Relaxed structures: amorphous Ti61La31Ta8 oxide

A learned potential made each cell by melting and quenching, and DFT then relaxed it at 0 K.

A cell of the glass, with its volume free (La11O66Ta3Ti21), relaxed in r2SCAN+rVV10:
101
Lattice="10.82 0 0 0 10.82 0 0 0 10.82" pbc="T T T"
O 1.57 0.872 0.131
O 3.158 5.786 0.109
O 5.711 9.581 0.241
O 8.316 10.151 0.163
O 5.871 4.146 0.326
O 10.028 1.97 0.628
Ti 4.893 2.418 0.616
Ti 9.825 6.087 0.793
Ti 0.826 2.526 0.932
O 0.874 6.685 0.931
O 4.056 0.81 0.981
O 3.061 9.245 1.117
O 8.608 4.507 1.268
O 3.111 3.523 1.352
O 6.593 6.4 1.391
Ti 2.051 5.159 1.584
Ti 2.105 0.036 1.777
La 7.769 8.493 1.813
O 0.313 4.267 1.873
Ta 4.749 9.803 1.913
Ti 6.45 4.779 2.146
O 5.766 2.598 2.296
O 0.697 9.93 2.28
O 1.512 1.705 2.539
O 9.419 6.834 2.504
O 6.38 10.767 2.507
O 5.288 8.247 2.688
O 8.471 2.274 3.039
Ti 9.427 4.083 3.015
O 2.407 5.862 3.105
O 5.058 4.985 3.236
O 3.509 10.749 3.267
O 9.049 9.775 3.469
Ta 6.891 1.428 3.557
O 7.804 4.885 3.641
La 0.726 7.746 3.583
La 3.57 2.846 3.761
La 10.619 0.717 3.994
O 10.499 3.041 4.102
O 7.364 7.843 4.27
O 2.933 8.316 4.261
O 10.246 5.407 4.382
Ti 8.599 6.462 4.619
La 4.754 6.914 4.578
O 5.708 2.287 4.74
O 7.29 0.234 5.036
Ti 2.982 9.938 5.049
Ti 8.331 9.358 5.087
O 0.906 9.643 5.078
O 2.197 1.028 5.213
O 2.017 4.012 5.308
O 9.66 7.858 5.381
Ti 0.263 4.095 5.533
O 4.589 9.897 5.796
O 5.295 4.871 6.2
O 7.982 5.789 6.199
O 2.825 6.184 6.246
O 9.612 10.793 6.151
O 3.791 2.775 6.325
O 0.164 2.393 6.458
O 8.233 2.826 6.484
O 7.504 8.851 6.74
La 5.543 1.098 6.758
Ti 2.122 1.859 6.834
Ti 3.46 4.533 6.839
Ti 0.375 9.782 6.935
Ta 6.904 4.276 7.035
O 10.572 5.046 7.135
O 4.819 7.503 7.105
O 2.231 8.97 7.132
Ti 9.348 1.582 7.244
O 3.26 0.798 7.702
Ti 2.949 7.402 7.655
Ti 6.04 8.699 7.702
O 0.696 0.451 7.92
O 2.064 3.66 8.032
O 6.226 2.92 8.102
O 10.202 8.951 8.147
La 9.031 6.973 8.174
O 4.005 5.158 8.538
O 8.264 0.742 8.64
O 5.648 10.327 8.56
O 9.934 2.692 8.749
Ti 0.174 4.169 8.69
O 7.32 5.168 8.654
O 1.534 6.643 8.782
O 6.883 7.914 9.068
O 3.648 7.98 9.427
La 3.319 10.434 9.615
O 3.957 2.599 9.791
Ti 3.029 4.094 9.777
O 9.931 5.159 9.788
La 10.368 10.625 10.047
Ti 6.944 10.717 9.99
La 5.487 6.373 10.139
O 1.291 9.08 10.077
La 8.047 3.219 10.171
O 1.258 3.773 10.335
Ti 1.987 7.471 10.327
O 6.418 1.487 10.66
O 9.077 7.403 10.75

A cell of the glass, with its volume free (La11O66Ta3Ti21), relaxed in r2SCAN+rVV10:
101
Lattice="10.8613 0 0 0 10.8613 0 0 0 10.8613" pbc="T T T"
O 0.357 3.085 0.09
Ta 1.861 7.147 0.131
Ti 5.011 3.397 0.175
La 9.456 8.447 0.542
O 2.463 9.141 0.488
La 4.83 9.047 0.596
Ti 0.109 1.153 0.684
O 9.202 1.549 0.698
La 9.048 3.892 0.77
O 1.374 5.375 0.855
O 6.47 2.606 1.006
Ti 6.365 6.071 0.971
O 10.782 10.26 1.208
O 6.973 10.186 1.321
O 3.944 2.516 1.617
O 7.982 5.952 1.586
O 0.513 7.573 1.665
O 5.067 4.856 1.818
O 5.465 7.265 2.129
O 1.248 1.444 2.194
O 2.724 7.011 2.277
O 10.55 4.468 2.608
Ti 0.938 5.896 2.642
Ti 2.506 2.74 2.661
O 4.057 9.805 2.663
O 8.908 8.89 2.785
Ti 4.181 6.168 2.917
La 1.488 9.753 2.884
Ti 7.557 10.174 3.01
O 8.033 3.625 3.091
O 2.459 4.588 3.14
O 8.685 0.706 3.385
La 5.761 2.833 3.357
O 10.027 6.578 3.632
Ti 9.224 4.609 3.972
Ti 8.337 7.582 4.016
O 6.101 0.224 4.069
O 6.784 8.664 4.09
O 3.269 2.291 4.198
Ti 4.754 9.501 4.261
O 4.637 4.915 4.42
O 7.691 5.865 4.441
O 4.335 7.649 4.531
O 0.403 0.357 4.745
Ti 9.733 1.226 4.77
O 9.965 3.013 4.782
O 1.57 6.141 4.779
O 0.722 8.594 4.948
O 3.249 10.106 5.114
Ti 2.873 4.663 5.282
Ti 10.768 6.964 5.362
O 9.023 8.02 5.613
O 5.933 2.219 5.709
O 1.392 3.615 5.684
O 10.051 5.232 5.79
La 5.932 6.339 5.829
Ti 6.533 0.491 5.944
O 8.441 0.397 6.042
La 2.239 1.306 6.23
La 2.576 8.119 6.276
O 5.654 9.791 6.409
O 3.458 5.912 6.541
O 3.719 3.382 6.815
O 8.528 3.363 6.827
Ta 10.672 3.668 6.808
O 10.442 1.69 6.928
O 0.197 7.32 7.24
La 10.155 9.647 7.16
O 4.229 0.863 7.423
Ti 5.145 2.57 7.492
O 6.119 4.368 7.534
O 1.491 10.205 7.653
O 6.788 1.147 7.792
Ti 8.642 1.582 7.786
O 5.7 7.328 7.94
O 1.194 3.422 8.209
Ti 7.848 4.355 8.194
O 8.036 6.237 8.233
Ti 4.82 10.096 8.192
O 9.967 4.732 8.36
O 3.525 8.819 8.35
Ti 9.951 6.588 8.685
La 4.117 5.636 8.801
O 8.966 8.386 8.843
O 9.116 0.303 8.889
Ti 7.103 7.898 8.918
O 6.31 9.662 9.234
O 8.197 2.905 9.299
O 1.691 5.98 9.341
O 5.274 2.495 9.451
Ta 2.09 9.997 9.548
O 0.827 8.417 9.753
O 3.906 10.723 9.832
Ti 1.455 4.125 9.926
O 1.135 0.634 10.027
O 3.221 3.907 10.239
O 6.04 4.912 10.333
La 7.168 0.948 10.395
O 9.94 6.346 10.43
O 3.75 6.994 10.665
O 6.829 7.554 10.65

A cell of the glass, with its volume free (La11O68Ta3Ti22), relaxed in r2SCAN+rVV10:
104
Lattice="11.0173 0 0 0 11.0173 0 0 0 11.0173" pbc="T T T"
O 7.122 4.835 0.01
Ti 8.446 3.215 0.115
Ti 5.373 8.949 0.364
O 6.609 2.223 0.456
O 1.426 5.99 0.559
O 9.247 1.733 0.7
O 9.97 4.228 0.65
La 8.806 10.5 0.736
O 9.059 6.724 0.767
O 4.099 5.445 0.858
Ti 1.377 0.316 1.023
O 3.741 8.046 1.039
O 10.888 8.72 1.037
O 1.49 2.075 1.126
Ti 5.958 5.384 1.278
O 7.024 8.658 1.518
O 4.677 1.352 2.002
La 3.249 3.506 2.043
O 10.916 0.236 2.169
O 4.951 9.676 2.306
Ti 6.613 2.266 2.365
O 8.119 3.271 2.394
O 5.588 3.933 2.408
O 2.346 10.356 2.359
O 7.119 6.135 2.524
Ti 8.601 7.341 2.502
La 10.524 2.626 2.556
O 7.249 0.398 2.689
O 1.278 4.369 2.903
Ti 3.556 8.044 2.918
O 8.794 9.119 2.939
O 10.298 6.949 3.074
O 1.883 7.429 3.09
Ti 6.713 9.654 3.161
Ta 3.906 0.135 3.344
La 0.25 9.252 3.405
O 4.304 6.471 3.48
Ti 0.688 5.895 3.642
O 2.976 1.581 4.048
O 6.518 2.435 4.392
La 7.73 4.605 4.39
O 10.201 4.699 4.383
O 3.412 9.33 4.424
O 5.439 0.129 4.468
O 9.046 1.391 4.476
O 5.816 8.466 4.517
O 8.187 6.99 4.725
O 0.546 2.028 4.751
O 3.374 3.945 4.843
Ti 7.355 0.806 4.912
O 7.684 9.975 4.959
Ti 4.244 5.522 5.062
O 1.084 6.124 5.385
Ti 2.079 2.714 5.49
O 10.957 10.283 5.467
Ti 10.41 0.899 5.613
O 5.828 5.045 5.709
Ti 7.382 8.246 5.667
Ta 4.366 8.737 6.086
Ti 10.631 4.889 6.166
O 3.784 6.714 6.35
O 9.051 3.91 6.54
La 5.1 2.318 6.592
O 7.299 1.135 6.747
O 1.05 3.868 6.695
O 2.776 1.726 6.76
O 5.983 7.921 6.978
O 2.691 8.829 7.05
O 4.817 10.31 6.955
O 10.268 6.475 7.154
O 8.429 8.766 7.162
O 9.921 1.309 7.322
Ti 8.33 2.695 7.719
O 4.022 3.987 7.724
La 1.675 6.879 7.745
O 6.725 3.474 7.855
La 5.531 5.59 8.232
Ti 9.329 7.656 8.268
O 10.746 9.304 8.508
La 6.779 10.184 8.544
O 1.159 1.035 8.708
La 2.997 10.465 8.685
Ti 10.526 0.142 8.774
O 8.033 6.359 8.801
La 2.227 3.143 8.925
O 4.979 1.061 8.964
O 0.581 4.738 9.346
O 3.329 6.067 9.281
O 8.816 0.209 9.41
O 8.881 3.104 9.377
O 4.888 9.031 9.635
O 10.615 7.119 9.683
O 8.261 8.618 9.901
O 2.073 8.304 9.967
Ti 0.363 8.732 10.38
Ti 7.758 6.962 10.537
O 0.288 10.69 10.576
Ti 10.886 5.53 10.742
Ta 4.893 1.275 10.849
O 3.9 2.88 10.777
Ti 3.007 6.66 10.947
O 5.953 7.057 10.926
O 3.277 0.195 10.973
O 6.217 10.665 11.013

A cell of the glass, with its volume free (La11O68Ta3Ti22), relaxed in r2SCAN+rVV10:
104
Lattice="11.0011 0 0 0 11.0011 0 0 0 11.0011" pbc="T T T"
Ti 0.492 5.78 0.026
La 3.282 7.5 0.175
O 7.214 10.361 0.258
O 0.083 3.897 0.465
O 10.162 7.1 0.487
Ti 5.393 10.624 0.461
Ti 6.02 5.089 0.775
O 3.702 0.727 0.919
O 1.856 9.236 1.055
Ti 2.037 0.072 1.244
O 10.398 9.577 1.492
O 1.386 6.58 1.644
Ta 9.778 0.427 1.738
O 0.597 1.354 1.74
La 8.038 8.173 1.691
O 4.916 4.333 2.034
O 7.195 5.745 1.968
O 9.307 2.288 2.184
Ti 0.426 8.127 2.223
Ta 0.134 3.299 2.307
O 4.142 7.378 2.262
O 5.59 10.438 2.351
O 8.255 10.662 2.648
O 1.959 3.568 2.745
O 10.091 4.848 2.742
O 6.243 1.957 2.83
La 3.945 2.153 2.964
O 9.942 7.47 3.139
O 2.441 0.155 3.248
La 7.64 3.848 3.3
La 3.037 5.708 3.359
Ti 6.811 0.413 3.54
O 10.591 0.104 3.719
O 6.849 8.089 3.75
O 1.27 8.756 3.662
La 4.45 9.009 3.928
O 10.837 2.898 4.304
Ti 10.229 6.005 4.298
Ti 1.295 10.444 4.518
O 0.908 5.639 4.638
O 8.122 1.656 4.675
Ti 9.985 1.431 4.853
O 5.825 10.803 4.947
O 8.936 4.813 5.014
O 3.619 7.181 5.159
O 3.86 2.279 5.349
Ti 7.318 7.821 5.434
O 6.352 3.421 5.497
O 2.75 9.845 5.55
O 3.372 4.73 5.653
O 0.943 1.061 5.754
O 9.292 7.304 5.751
O 10.92 9.848 6.007
O 6.974 6.155 6.117
La 1.312 3.571 6.234
O 8.029 9.48 6.187
O 5.741 8.49 6.287
Ti 4.635 3.458 6.403
Ti 7.556 2.427 6.554
O 9.626 1.661 6.68
Ti 3.235 6.435 6.732
Ti 8.623 5.441 6.795
Ti 9.66 8.933 6.809
O 1.614 7.579 6.924
Ti 6.08 10.278 6.862
O 6.965 0.855 7.032
O 10.603 5.315 7.031
Ti 2.856 9.301 7.264
Ti 0.083 0.548 7.375
O 8.391 3.797 7.631
O 4.328 10.483 7.608
O 4.629 5.413 7.747
O 5.897 2.924 7.929
O 3.238 3.104 7.854
O 2.069 5.299 7.965
Ti 0.583 6.523 8.066
O 3.736 7.824 8.086
O 1.623 10.328 8.131
O 8.193 6.571 8.256
O 10.312 7.922 8.295
O 9.74 10.502 8.256
O 0.628 1.987 8.361
La 5.995 7.319 8.621
O 6.868 9.7 8.554
La 3.207 1.105 9.162
Ta 3.596 4.586 9.252
O 7.894 1.569 9.407
La 9.786 2.944 9.575
O 10.3 5.469 9.583
Ti 8.05 10.594 9.628
Ti 6.251 2.479 9.658
O 1.238 7.191 9.838
Ti 9.005 7.039 9.867
O 5.469 0.853 10.016
La 0.188 9.456 10.066
O 4.359 3.128 10.162
O 8.88 8.906 10.171
O 4.862 5.819 10.324
O 1.502 0.369 10.55
O 2.305 5.036 10.555
O 7.39 6.85 10.676
O 4.766 9.195 10.663
O 9.67 0.527 10.864
O 6.951 3.739 10.899

A cell of the glass, with its volume free (La11O68Ta3Ti22), relaxed in r2SCAN+rVV10:
104
Lattice="11.0456 0 0 0 11.0456 0 0 0 11.0456" pbc="T T T"
O 0.355 4.444 0.415
O 7.365 4.699 0.368
O 9.21 10.958 0.36
O 3.925 0.511 0.477
O 9.191 6.517 0.481
O 5.987 6.827 0.53
La 10.173 8.691 0.468
La 6.144 10.439 0.533
O 6.133 1.954 0.768
O 2.269 2.848 0.992
O 4.81 4.115 0.968
Ta 4.084 2.256 1.131
O 7.774 8.785 1.162
O 0.666 10.631 1.178
Ti 10.315 0.873 1.36
O 8.694 2.142 1.685
Ti 5.889 5.337 1.675
O 2.157 5.668 1.76
La 9.244 4.526 1.887
Ti 1.333 3.978 2.308
Ti 7.131 1.958 2.485
O 0.118 8.007 2.595
O 11.037 2.756 2.707
O 7.602 6.305 2.729
O 6.855 0.192 2.751
O 6.737 3.895 2.832
Ti 7.321 8.125 2.753
O 4.381 1.942 2.918
O 0.019 5.347 3.059
Ti 1.303 6.742 3.125
O 5.614 8.636 3.148
O 5.037 5.825 3.198
O 2.924 7.809 3.198
O 10.349 0.43 3.408
La 1.368 9.962 3.413
O 3.613 10.508 3.661
O 2.221 4.106 3.935
O 8.369 8.809 4.047
O 1.803 1.245 4.134
Ta 4.474 7.517 4.231
O 7.881 2.012 4.316
Ti 6.788 5.179 4.307
Ti 0.099 1.731 4.384
Ti 3.754 0.943 4.521
O 8.586 4.875 4.542
O 1.08 6.938 4.906
La 9.801 7.069 4.899
O 6.337 6.818 5.072
La 7.461 10.76 5.122
O 11.014 9.313 5.318
O 4.146 2.768 5.434
O 3.791 5.956 5.456
Ti 8.307 3.126 5.633
O 10.237 3.138 5.559
O 5.265 0.399 5.69
Ta 2.984 4.212 5.697
O 4.015 8.571 5.726
O 6.667 4.164 5.954
O 11.037 0.724 6.182
O 2.828 0.312 6.385
O 1.605 2.792 6.434
O 1.596 5.131 6.82
O 7.94 1.859 6.892
Ti 0.102 4.048 6.972
O 10.056 5.514 6.96
La 2.221 7.421 6.999
O 8.275 7.591 6.983
Ti 10.665 9.888 6.966
O 6.196 9.416 7.118
Ti 4.368 10.17 7.122
Ti 1.483 1.127 7.281
La 5.479 2.216 7.444
La 6.13 6.244 7.352
O 8.891 10.233 7.362
O 4.06 4.215 7.495
O 10.942 8.077 7.628
Ti 9.463 6.948 8.129
O 3.066 9.299 8.108
O 4.082 6.714 8.436
Ti 7.505 9.202 8.382
O 0.56 10.761 8.373
O 4.619 0.276 8.463
O 10.772 3.146 8.551
O 8.272 5.716 8.963
La 9.083 1.149 9.092
O 1.962 1.751 9.118
O 7.251 2.559 9.328
Ti 3.868 4.675 9.256
O 6.454 7.781 9.294
O 1.959 4.572 9.514
O 5.753 5.042 9.454
O 8.906 8.165 9.509
O 7.286 10.586 9.475
O 4.463 2.951 9.871
Ti 0.916 3.007 10.046
La 2.521 10.493 10.015
Ti 4.743 7.373 10.158
Ti 6.274 3.488 10.447
Ti 7.735 6.553 10.501
O 0.973 7.398 10.552
O 3.538 6.041 10.718
O 4.278 8.966 10.738
O 10.769 1.888 10.873
Ti 1.661 5.843 10.994

A cell of the glass, with its volume free (La12O67Ta2Ti22), relaxed in r2SCAN+rVV10:
103
Lattice="11.1685 0 0 0 11.1685 0 0 0 11.1685" pbc="T T T"
O 2.994 0.188 0.203
Ta 1.214 0.755 0.279
O 5.622 2.131 0.292
O 8.204 3.939 0.364
Ti 6.776 8.004 0.396
Ta 8.884 5.717 0.489
O 4.674 5.065 0.683
O 2.179 8.66 0.668
O 11.091 2.284 0.785
Ti 4.199 3.346 0.774
Ti 3.206 7.072 0.839
Ti 0.941 3.883 1.03
O 6.984 6.163 0.96
O 2.443 2.669 1.106
Ti 8.72 10.2 1.145
O 10.576 5.059 1.168
O 2.108 5.566 1.302
O 4.977 7.74 1.302
O 7.103 9.39 1.58
O 8.721 0.617 1.934
O 9.945 9.064 1.904
O 1.074 0.149 2.226
La 7.258 2.599 2.191
Ti 5.661 5.86 2.392
Ti 1.86 9.319 2.398
O 4.713 2.925 2.508
O 9.082 6.323 2.62
O 9.469 3.251 2.871
O 2.57 7.583 2.857
O 3.381 10.074 2.86
La 3.202 1.2 3.026
O 0.913 4.05 2.976
Ti 10.311 4.779 3.188
O 3.983 5.535 3.211
Ti 2.049 5.826 3.21
Ti 10.232 7.873 3.318
O 6.577 4.609 3.36
O 0.297 6.496 3.486
La 5.477 9.259 3.498
O 6.24 7.126 3.591
La 10.327 1.112 3.678
O 0.543 9.049 3.775
O 5.416 0.492 4.181
O 8.032 1.751 4.378
O 7.514 10.117 4.604
La 4.438 4.028 4.916
O 9.439 8.078 4.932
O 3.286 2.138 5.007
O 9.754 4.888 4.999
O 2.136 5.088 5.048
La 7.76 6.184 5.018
Ti 6.921 0.703 5.196
O 10.049 10.566 5.518
O 10.863 2.394 5.647
O 4.367 9.36 5.605
O 1.63 10.851 5.595
Ti 0.568 9.435 5.748
Ti 8.477 9.538 6.046
O 1.74 7.86 6.144
O 5.97 2.081 6.322
O 6.26 4.815 6.332
O 7.244 8.06 6.393
La 3.972 0.489 6.55
Ti 10.337 3.885 6.51
Ti 1.874 6.01 6.543
O 3.703 6.403 6.78
Ti 3.564 8.402 6.832
O 7.504 11.108 6.908
O 0.034 5.625 7.082
Ti 6.884 3.403 7.208
O 8.708 3.559 7.344
La 0.474 0.884 7.373
O 0.107 9.575 7.513
O 2.584 2.096 7.599
O 2.951 9.78 7.893
O 0.032 3.336 8.146
O 4.979 8.148 8.078
O 2.233 4.904 8.197
O 8.476 9.246 8.196
Ti 6.824 8.081 8.263
O 9.697 0.746 8.614
O 5.964 3.632 8.737
O 6.936 6.46 8.819
Ti 8.139 11.16 8.779
O 4.872 0.517 8.917
La 4.634 5.671 8.89
Ti 2.147 3.12 8.981
Ti 0.311 5.438 9.015
O 7.37 1.578 9.381
O 0.757 7.063 9.353
Ti 5.524 2.003 9.646
La 10.446 8.814 9.582
O 1.156 1.635 9.699
La 9.65 2.813 9.939
O 3.778 3.166 9.928
O 9.744 5.362 9.879
La 3.884 9.639 9.995
O 6.285 8.891 10.085
O 3.532 7.149 10.26
O 1.018 4.231 10.356
O 8.6 10.461 10.531
O 0.219 10.523 10.82
O 8.639 7.612 11.06
